Relaxed structures: amorphous Hf45Nb29Zr26 oxide

A learned potential made each cell by melting and quenching, and DFT then relaxed it at 0 K.

A cell of the glass, with its volume free (Hf15Nb8O68Zr9), relaxed in r2SCAN+rVV10:
100
Lattice="10.752 0 0 0 10.752 0 0 0 10.752" pbc="T T T"
O 10.587 10.157 0.02
O 4.75 10.283 0.01
O 7.645 0.282 0.238
O 2.24 0.505 0.238
O 6.95 5.581 0.306
O 7.483 2.858 0.402
O 6.907 8.701 0.811
O 9.534 6.777 0.855
Hf 8.824 9.47 0.92
Nb 4.006 1.202 1.032
Hf 0.566 1.503 0.998
Hf 8.452 4.638 1.094
O 4.894 7.203 1.093
Zr 2.95 6.689 1.41
O 2.588 2.393 1.583
O 1.331 8.172 1.578
O 9.444 0.652 1.997
Hf 7.428 1.546 1.997
O 3.626 4.874 2.079
O 5.352 1.987 2.152
O 0.379 3.119 2.239
O 1.279 5.627 2.219
O 3.897 10.417 2.322
O 8.566 3.139 2.547
Zr 5.468 8.649 2.473
Zr 10.583 7.027 2.624
O 9.527 8.848 2.667
O 1.246 0.209 2.797
Nb 2.262 3.866 2.81
O 6.874 10.32 2.826
O 9.101 5.504 3.036
O 3.415 7.89 3.036
O 6.563 7.428 3.502
Hf 2.637 9.649 3.693
Hf 10.209 10.547 3.67
O 6.183 4.477 3.759
O 7.052 1.829 4.021
O 3.54 2.94 3.978
Zr 9.845 3.565 4.031
Nb 5.407 2.882 4.299
O 1.108 4.02 4.447
Hf 7.534 5.997 4.4
O 0.68 8.968 4.374
O 4.788 9.364 4.513
O 10.157 1.679 4.713
O 0.398 6.462 4.689
Zr 6.782 10.655 4.874
O 3.257 5.408 5.094
O 8.916 7.42 5.123
O 8.801 10.283 5.128
O 5.088 1.088 5.434
O 8.515 4.289 5.44
O 2.693 10.216 5.709
Nb 1.494 5.325 5.891
Nb 10.473 8.006 5.864
O 5.527 3.549 6.179
O 6.566 5.992 6.157
O 7.436 1.26 6.489
Zr 4.636 5.58 6.534
Nb 4.471 9.236 6.451
Zr 9.453 1.085 6.604
O 6.272 9.46 6.565
O 10.737 9.993 6.73
O 1.294 7.143 6.838
O 0.316 4.366 6.913
O 3.958 7.525 7.106
Hf 2.182 0.623 7.335
Hf 7.476 4.335 7.276
Zr 5.512 1.53 7.396
O 0.574 1.784 7.475
O 3.469 2.235 7.637
O 2.794 5.084 7.592
O 9.725 7.915 7.655
O 4.133 10.526 7.814
O 8.99 2.884 7.904
O 8.284 5.716 8.339
O 5.314 5.098 8.433
O 9.136 0.252 8.522
O 6.574 2.912 8.494
Nb 10.289 9.524 8.648
Hf 2.18 6.76 8.73
O 1.507 10.102 8.731
O 6.563 0.396 8.819
Hf 0.043 3.527 8.84
O 0.645 5.579 9.142
O 5.847 8.065 9.108
Zr 3.541 3.628 9.2
Hf 8.022 1.828 9.514
Hf 9.621 6.588 9.546
O 0.579 7.973 9.56
O 1.767 3.114 9.784
O 8.774 8.648 9.767
Nb 6.259 9.659 9.973
Hf 5.481 6.358 10.086
O 9.55 4.538 10.245
O 3.459 5.544 10.165
O 3.038 7.933 10.182
O 10.08 2.045 10.255
O 4.503 2.206 10.259
Hf 1.747 9.348 10.72

A cell of the glass, with its volume free (Hf15Nb10O71Zr8), relaxed in r2SCAN+rVV10:
104
Lattice="10.9455 0 0 0 10.9455 0 0 0 10.9455" pbc="T T T"
O 6.625 5.137 0.261
O 6.593 1.282 0.462
O 0.986 5.805 0.505
O 3.677 3.202 0.568
Hf 6.343 7.229 0.618
O 4.292 7.229 0.854
Hf 8.856 9.183 0.852
O 10.818 8.453 1.181
O 1.357 0.958 1.323
O 8.312 7.26 1.291
Nb 10.537 4.688 1.468
O 10.112 10.82 1.477
Hf 8.496 1.297 1.665
Hf 5.457 10.682 1.657
O 7.528 10.475 1.812
O 10.085 2.761 2.045
O 1.333 3.858 2.045
Hf 6.831 4.477 2.127
Zr 1.281 9.962 2.136
O 5.729 8.754 2.184
Nb 3.301 4 2.318
O 3.458 9.792 2.355
O 8.802 4.809 2.606
O 1.966 7.894 2.557
Nb 4.008 7.87 2.572
O 5.118 3.567 2.687
O 3.489 5.735 2.654
O 10.621 6.318 2.665
O 7.411 2.576 2.79
O 6.443 6.346 2.803
Hf 0.883 2.065 2.962
O 8.812 8.844 3.211
O 5 0.885 3.439
Hf 8.676 6.848 3.357
O 2.829 2.581 3.629
O 9.159 0.951 3.709
O 1.665 0.336 3.889
O 0.253 9.362 4.029
Nb 0.88 7.163 4.07
Zr 8.81 3.157 4.397
O 6.974 4.447 4.352
O 1.506 5.521 4.529
O 4.396 7.457 4.498
Nb 9.274 10.206 4.505
Zr 5.814 2.728 4.574
O 10.9 2.823 4.592
Nb 3.483 0.822 4.716
O 10.142 7.224 4.928
Zr 5.905 6.092 5.154
O 7.776 6.826 5.232
O 4.585 4.421 5.306
O 3.744 9.957 5.321
O 7.464 2.214 5.496
O 9.406 4.713 5.568
O 1.911 8.008 5.562
O 4.479 1.833 5.873
Zr 0.512 4.306 5.885
O 8.166 9.931 5.89
Hf 1.167 10.032 5.904
O 10.388 0.063 5.971
O 2.122 0.851 6.325
Nb 3.961 8.39 6.449
O 2.258 3.545 6.477
O 5.742 7.85 6.597
Zr 9.189 6.557 6.778
O 5.963 5.349 7.129
O 0.261 5.973 7.113
O 10.828 8.77 7.11
Hf 3.876 4.598 7.198
O 3.255 6.557 7.22
O 10.769 3.109 7.446
O 2.392 9.314 7.527
Hf 1.312 7.52 7.833
Zr 9.379 10.267 7.818
Hf 1.435 1.972 7.925
O 8.372 8.121 7.853
O 4.647 9.267 8.198
O 8.865 1.371 8.283
O 8.652 5.178 8.256
O 0.405 0.173 8.454
O 7.266 10.524 8.549
Hf 6.576 8.618 8.559
O 2.678 3.446 8.773
O 5.417 1.53 9.033
O 4.921 4.062 8.973
Hf 6.733 5.048 8.987
Zr 9.572 3.225 9.096
O 2.822 0.983 9.303
O 7.454 3.159 9.331
O 10.889 7.361 9.412
Nb 7.236 1.245 9.532
O 6.076 6.9 9.501
Hf 3.176 9.898 9.544
O 2.477 7.824 9.617
O 0.399 2.372 9.805
Nb 3.977 2.545 9.784
O 9.577 9.98 9.978
Hf 0.062 0.499 10.516
O 7.108 8.869 10.619
O 9.064 1.624 10.699
O 9.669 4.492 10.844
Nb 0.991 7.558 10.869
O 1.551 9.782 10.896
O 4.533 10.339 10.881

A cell of the glass, with its volume free (Hf14Nb8O66Zr9), relaxed in r2SCAN+rVV10:
97
Lattice="10.7831 0 0 0 10.7831 0 0 0 10.7831" pbc="T T T"
O 1.36 0.67 0.091
O 9.487 0.708 0.148
O 4.409 1.467 0.317
O 6.658 7.106 0.523
O 9.023 3.175 0.76
O 3.93 7.069 0.758
Hf 3.037 0.207 1.192
Hf 0.065 2.078 1.209
O 9.851 8.625 1.166
O 0.637 4.037 1.306
Nb 8.657 10.009 1.265
Hf 5.451 5.703 1.392
Zr 8.629 6.899 1.354
O 5.499 3.655 1.466
Nb 5.909 1.929 1.684
O 4.944 9.461 1.758
O 7.322 0.435 2.298
O 7.303 5.431 2.293
O 7.705 8.692 2.436
O 1.7 1.545 2.453
Hf 3.294 7.885 2.523
O 2.162 9.692 2.507
O 9.987 0.351 2.59
O 1.722 6.713 2.607
O 9.728 5.642 2.689
O 4.398 1.256 2.752
O 3.006 4.062 2.819
O 4.786 6.609 3.05
Zr 1.057 4.977 3.078
O 7.144 2.81 3.223
O 9.728 3.005 3.342
Nb 8.408 4.416 3.467
Zr 6.118 9.491 3.503
Nb 3.033 2.506 3.799
Hf 0.903 10.702 3.763
Zr 8.524 1.316 3.948
O 4.14 8.958 4.107
O 6.742 0.263 4.702
O 1.467 3.496 4.666
O 8.879 7.637 4.744
O 0.589 9.042 4.734
O 6.306 8.09 4.916
O 2.066 1.054 4.962
O 0.408 5.841 4.996
O 10.279 0.914 5.099
O 4.347 2.553 5.071
O 8.157 5.056 5.204
O 3.037 6.438 5.252
Nb 10.558 7.549 5.49
Nb 4.387 7.66 5.585
O 8.017 2.275 5.683
Hf 6.059 1.824 5.861
Nb 0.638 2.206 6.054
Hf 7.547 7.115 6.294
O 10.148 3.434 6.413
O 6.172 3.695 6.591
O 5.533 6.475 6.583
Zr 1.786 5.437 6.65
O 3.818 8.954 6.76
O 1.19 7.492 6.986
O 2.003 3.383 7.101
Hf 8.221 3.905 7.077
O 9.487 7.347 7.132
O 7.233 8.738 7.395
O 6.29 0.846 7.543
O 0.868 1.237 7.727
O 7.47 5.631 7.779
O 3.422 5.635 7.867
Zr 5.452 4.935 8.073
O 0.435 5.463 8.191
O 8.911 1.077 8.539
O 4.276 3.159 8.556
Hf 3.331 9.588 8.608
Zr 7.564 10.135 8.596
O 3.391 0.831 8.653
Zr 0.07 7.665 8.725
O 1.311 9.431 8.806
Hf 2.297 2.568 8.854
O 6.959 3.145 8.865
O 9.244 3.971 8.919
O 9.572 9.375 8.993
O 4.272 7.81 9.146
Zr 5.327 1.606 9.227
Hf 0.013 0.208 9.276
O 5.489 10.146 9.312
Hf 3.154 6.143 9.827
Nb 8.517 2.49 9.882
O 0.232 2.564 9.913
O 2.197 4.281 9.95
Hf 0.103 4.76 10.069
O 5.026 5.256 10.098
O 1.272 6.798 10.156
O 9.529 6.269 10.507
O 7.452 9.526 10.644
Hf 5.352 8.645 10.711
O 3.345 9.556 10.672
O 6.86 1.59 10.756
